Relaxed structures from a DFT study of an ordered monolayer of the alcohol C4H10O (R-OH → RO* + ½ H2, R = butyl) on bare Ru(0001)

They can include metastable forms, forms that only their symmetry keeps from distorting, and reference structures, such as a clean host or a free molecule. Many lattices were held, and may come from another functional. Learned potentials proposed many of the starting structures, and made any amorphous part.

A slab (4 C, 9 H, 1 O and 12 Ru atoms), relaxed in rev-vdW-DF2 with the first 6 atoms held:
26
Lattice="-4.0455 -2.3357 0 0 -4.6713 0 0 0 30" pbc="T T F"
Ru -2.697 -3.114 1
Ru 0 -3.114 1
Ru -1.349 -0.779 1
Ru -1.349 -3.893 3.126
Ru -2.697 -1.557 3.126
Ru 0 -1.557 3.126
Ru -4.035 -5.457 5.273
Ru -1.348 -5.444 5.269
Ru -2.703 -3.119 5.269
Ru -1.35 -3.859 7.346
Ru -2.677 -1.569 7.348
Ru -0.034 -1.575 7.342
O -1.317 -2.35 8.904
C -1.072 -2.444 10.31
H -0.081 -2.919 10.438
H -2.253 -4.213 10.489
H -1.017 -1.416 10.717
C -2.132 -3.254 11.028
H -3.103 -2.73 10.964
H -0.772 -4.04 12.504
C -1.736 -3.5 12.487
H -2.961 -5.266 12.828
H -1.549 -2.532 12.984
C -2.764 -4.287 13.29
H -3.723 -3.747 13.348
H -2.418 -4.464 14.321

A slab (4 C, 9 H, 1 O and 12 Ru atoms), relaxed in rev-vdW-DF2 with the first 6 atoms held:
26
Lattice="-4.0455 -2.3357 0 0 -4.6713 0 0 0 30" pbc="T T F"
Ru -2.697 -3.114 1
Ru 0 -3.114 1
Ru -1.349 -0.779 1
Ru -1.349 -3.893 3.126
Ru -2.697 -1.557 3.126
Ru 0 -1.557 3.126
Ru -4.034 -5.455 5.268
Ru -1.344 -5.443 5.27
Ru -2.7 -3.12 5.273
Ru -1.343 -3.86 7.347
Ru -2.657 -1.575 7.339
Ru -0.016 -1.57 7.349
O -1.388 -2.344 8.904
C -1.684 -2.375 10.302
H -2.684 -2.837 10.415
H -0.515 -4.138 10.613
H -1.749 -1.329 10.66
H -3.732 -4.972 11.071
C -0.662 -3.157 11.103
H -2.1 -3.885 12.53
C -1.139 -3.339 12.546
H -3.965 -2.739 13.045
H -1.362 -2.35 12.984
C -0.156 -4.078 13.447
H -3.254 -5.86 13.544
H -0.568 -4.212 14.46

A slab (4 C, 9 H, 1 O and 12 Ru atoms), relaxed in rev-vdW-DF2 with the first 6 atoms held:
26
Lattice="-4.0455 -2.3357 0 0 -4.6713 0 0 0 30" pbc="T T F"
Ru -2.697 -3.114 1
Ru 0 -3.114 1
Ru -1.349 -0.779 1
Ru -1.349 -3.893 3.126
Ru -2.697 -1.557 3.126
Ru 0 -1.557 3.126
Ru -4.037 -5.448 5.271
Ru -2.694 -3.114 5.272
Ru -1.343 -0.782 5.276
Ru -2.71 -6.235 7.311
Ru -1.338 -3.911 7.327
Ru -0.011 -1.579 7.391
H -1.079 -3.693 9.288
O -0.005 -1.858 9.378
H -2.017 -2.222 9.811
C -0.999 -2.686 9.882
H -3.783 -5.986 11.332
H -1.875 -4.927 11.274
C -0.709 -3.126 11.317
H -2.772 -3.503 11.781
C -1.801 -4.015 11.89
H -0.597 -2.214 11.931
C -1.564 -4.381 13.354
H -0.606 -4.914 13.487
H -2.365 -5.034 13.739
H -1.531 -3.48 13.989

A slab (8 C, 18 H, 2 O and 28 Ru atoms), relaxed in rev-vdW-DF2 with the first 14 atoms held:
56
Lattice="-9.4395 2.3357 0 0 -4.6713 0 0 0 30" pbc="T T F"
Ru -5.394 -3.114 1
Ru -2.697 -3.114 1
Ru 0 -3.114 1
Ru -6.742 -0.779 1
Ru -4.045 -0.779 1
Ru -1.349 -0.779 1
Ru -8.091 1.557 1
Ru -1.349 -3.893 3.126
Ru -8.091 -1.557 3.126
Ru -5.394 -1.557 3.126
Ru -2.697 -1.557 3.126
Ru 0 -1.557 3.126
Ru -6.742 0.779 3.126
Ru -4.045 0.779 3.126
Ru -5.381 -3.124 5.26
Ru -2.705 -3.126 5.267
Ru -0.003 -3.116 5.272
Ru -6.746 -0.779 5.262
Ru -4.047 -0.773 5.278
Ru -1.342 -0.779 5.277
Ru -8.109 1.553 5.267
Ru -8.062 -1.579 7.325
Ru -2.745 -1.543 7.314
Ru -6.73 0.811 7.336
Ru -4.033 0.767 7.334
Ru -1.343 -3.856 7.379
Ru -5.406 -1.568 7.354
Ru -0.042 -1.619 7.375
O -6.717 -2.334 8.88
O -0.674 -2.736 9.099
H -2.45 -1.628 9.474
C -1.61 -2.165 10.014
H -2.817 -3.913 10.311
C -6.604 -2.371 10.311
H -8.057 0.732 10.468
H -5.712 -2.979 10.551
H -1.087 -1.381 10.591
H -8.709 -2.301 10.693
H -6.427 -1.334 10.661
C -2.226 -3.207 10.928
C -7.853 1.714 10.94
H -1.414 -3.793 11.399
H -3.873 -1.939 11.511
C -3.104 -2.564 12.002
H -4.399 0.384 12.342
C -7.704 1.553 12.455
H -2.493 -1.872 12.608
H -9.207 -0.012 12.678
H -6.838 0.9 12.666
C -3.77 -3.588 12.919
H -7.467 -2.139 12.912
H -0.382 -0.705 12.982
C -8.951 0.968 13.117
H -3.017 0.482 13.455
H -4.408 -3.101 13.672
H -8.805 0.825 14.199

A slab (8 C, 18 H, 2 O and 28 Ru atoms), relaxed in rev-vdW-DF2 with the first 14 atoms held:
56
Lattice="-9.4395 2.3357 0 0 -4.6713 0 0 0 30" pbc="T T F"
Ru -5.394 -3.114 1
Ru -2.697 -3.114 1
Ru 0 -3.114 1
Ru -6.742 -0.779 1
Ru -4.045 -0.779 1
Ru -1.349 -0.779 1
Ru -8.091 1.557 1
Ru -1.349 -3.893 3.126
Ru -8.091 -1.557 3.126
Ru -5.394 -1.557 3.126
Ru -2.697 -1.557 3.126
Ru 0 -1.557 3.126
Ru -6.742 0.779 3.126
Ru -4.045 0.779 3.126
Ru 0.001 -3.116 5.249
Ru -5.393 -3.115 5.274
Ru -2.695 -3.126 5.275
Ru -6.743 -0.782 5.259
Ru -4.044 -0.79 5.27
Ru -1.348 -0.78 5.273
Ru -8.087 1.566 5.291
Ru -8.1 -1.576 7.316
Ru -0.023 -1.611 7.341
Ru -2.727 -1.531 7.318
Ru -4.003 0.803 7.319
Ru -1.344 -3.869 7.382
Ru -5.401 -1.519 7.38
Ru -6.704 0.725 7.35
O -0.412 -2.871 9.014
O -6.192 -0.443 9.055
H -4.444 0.595 9.603
H -2.039 -1.84 9.817
C -5.343 0.105 10.072
C -1.141 -2.402 10.165
H -9.27 1.612 10.411
H -4.327 -1.737 10.49
H -5.905 0.907 10.583
H -1.494 -3.294 10.72
C -0.264 -1.526 11.042
H -7.942 -0.433 10.998
C -4.872 -0.953 11.051
H -5.755 -1.437 11.51
H -3.098 0.116 11.651
H -0.912 -1.03 11.789
C -8.599 0.029 11.756
C -3.98 -0.345 12.134
H -7.324 1.75 12.172
H -9.057 -0.803 12.322
H -4.522 0.481 12.628
H -2.941 -2.172 12.73
C -7.788 0.906 12.709
C -3.523 -1.354 13.186
H -6.986 0.337 13.206
H -8.431 1.334 13.497
H -4.387 -1.809 13.699
H -2.892 -0.877 13.952

A slab (8 C, 18 H, 2 O and 28 Ru atoms), relaxed in rev-vdW-DF2 with the first 14 atoms held:
56
Lattice="-5.394 -4.6713 0 1.3485 -7.007 0 0 0 30" pbc="T T F"
Ru -4.045 -10.121 1
Ru -2.697 -7.786 1
Ru 0 -7.786 1
Ru -4.045 -5.45 1
Ru -1.348 -5.45 1
Ru -2.697 -3.114 1
Ru 0 -3.114 1
Ru -4.045 -8.564 3.126
Ru -1.348 -8.564 3.126
Ru -2.697 -6.228 3.126
Ru 0 -6.228 3.126
Ru -4.045 -3.893 3.126
Ru -1.348 -3.893 3.126
Ru 0 -1.557 3.126
Ru -4.043 -5.45 5.239
Ru -4.033 -10.126 5.273
Ru -2.68 -7.791 5.288
Ru -0.003 -7.796 5.294
Ru -1.351 -5.46 5.264
Ru -2.706 -3.105 5.286
Ru 0.002 -3.104 5.264
Ru -4.049 -8.599 7.342
Ru -2.718 -6.248 7.345
Ru -0.033 -6.214 7.346
Ru -1.312 -3.884 7.322
Ru 0.01 -1.53 7.347
Ru -1.351 -8.563 7.352
Ru -4.013 -3.915 7.358
O -3.981 -5.504 8.903
O -0.034 -4.615 8.904
H -2.097 -3.465 10.159
H -0.739 -2.358 10.171
C -3.839 -5.611 10.333
C -0.186 -4.434 10.319
H -4.082 -6.651 10.62
H -2.777 -5.44 10.583
C -1.118 -3.283 10.644
H -3.106 -10.606 10.677
H 0.967 -7.11 10.698
H -0.577 -5.38 10.742
H 0.817 -4.262 10.752
C -4.735 -4.608 11.035
H -1.919 -9.18 12.022
H -0.588 -8.016 12.027
C -1.296 -3.087 12.148
C -0.932 -8.968 12.462
C -4.639 -4.686 12.562
H -1.642 -4.032 12.606
H -0.316 -2.879 12.614
H -4.913 -5.701 12.895
H -3.589 -4.546 12.87
H -3.893 -9.64 13.018
H 0.162 -6.137 13.045
C -4.167 -10.672 13.29
H -1.064 -8.821 13.545
H -4.061 -10.767 14.382

A slab (4 C, 9 H, 1 O and 16 Ru atoms), relaxed in rev-vdW-DF2 with the first 8 atoms held:
30
Lattice="-5.394 0 0 0 -4.6713 0 0 0 30" pbc="T T F"
Ru -2.697 -3.114 1
Ru 0 -3.114 1
Ru -4.045 -0.779 1
Ru -1.349 -0.779 1
Ru -4.045 -3.893 3.126
Ru -1.349 -3.893 3.126
Ru -2.697 -1.557 3.126
Ru 0 -1.557 3.126
Ru -4.046 -0.779 5.224
Ru -2.697 -3.112 5.276
Ru 0 -3.112 5.277
Ru -1.348 -0.796 5.282
Ru -4.044 -3.938 7.332
Ru -1.35 -3.863 7.314
Ru -5.39 -1.568 7.357
Ru -2.701 -1.566 7.358
O -4.042 -0.795 8.868
H -0.178 -3.881 10.201
C -4.039 -0.699 10.304
H -0.769 -0.83 10.621
H -3.181 -0.06 10.583
H -3.869 -1.716 10.709
C -5.344 -0.11 10.81
H -1.552 -2.993 12.189
C -5.283 -4.398 12.291
H -4.488 -3.643 12.435
H -2.008 -4.614 12.764
C -1.219 -3.846 12.805
H -4.986 -0.605 12.896
H -1.14 -3.502 13.848

A slab (4 C, 9 H, 1 O and 16 Ru atoms), relaxed in rev-vdW-DF2 with the first 8 atoms held:
30
Lattice="-5.394 0 0 0 -4.6713 0 0 0 30" pbc="T T F"
Ru -2.697 -3.114 1
Ru 0 -3.114 1
Ru -4.045 -0.779 1
Ru -1.349 -0.779 1
Ru -4.045 -3.893 3.126
Ru -1.349 -3.893 3.126
Ru -2.697 -1.557 3.126
Ru 0 -1.557 3.126
Ru -2.697 -3.125 5.262
Ru 0 -3.111 5.282
Ru -4.061 -0.787 5.253
Ru -1.334 -0.788 5.254
Ru -4.035 -3.901 7.343
Ru -1.361 -3.904 7.343
Ru -0.004 -1.588 7.334
Ru -2.699 -1.519 7.333
O -2.685 -4.67 8.884
C -2.657 -0.084 10.316
H -4.277 -1.491 10.374
H -4.768 -4.468 10.571
H -1.855 -0.795 10.587
H -2.385 -3.755 10.709
C -3.998 -0.536 10.866
C -3.973 -0.711 12.386
H -0.276 -2.079 12.496
H -3.209 -1.464 12.658
H -0.702 -0.368 12.75
H -3.654 -4.435 12.862
C -5.329 -1.133 12.953
H -5.284 -1.281 14.043

A slab (4 C, 9 H, 1 O and 16 Ru atoms), relaxed in rev-vdW-DF2 with the first 8 atoms held:
30
Lattice="2.697 4.6713 0 -2.697 4.6713 0 0 0 30" pbc="T T F"
Ru 0 1.557 1
Ru -1.348 3.893 1
Ru 1.348 3.893 1
Ru 0 6.228 1
Ru 0 3.114 3.126
Ru -1.349 5.45 3.126
Ru 1.348 5.45 3.126
Ru 0 7.786 3.126
Ru 1.35 3.89 5.24
Ru -0.007 1.559 5.289
Ru -1.348 3.881 5.278
Ru 0.008 6.23 5.285
Ru -1.347 5.443 7.311
Ru -0.02 7.794 7.346
Ru 0.017 3.123 7.352
Ru 1.35 5.431 7.352
O 1.367 3.803 8.893
H 1.177 2.348 10.328
C 1.47 3.413 10.278
H 1.123 6.271 10.532
H -0.16 8.166 10.558
H -0.405 4.343 10.772
C 0.618 4.271 11.194
C 1.197 5.663 11.453
H -0.418 0.89 11.666
H 0.526 3.729 12.156
H -0.578 6.401 12.494
C 0.515 6.36 12.631
H 0.876 7.392 12.765
H 0.706 5.814 13.569
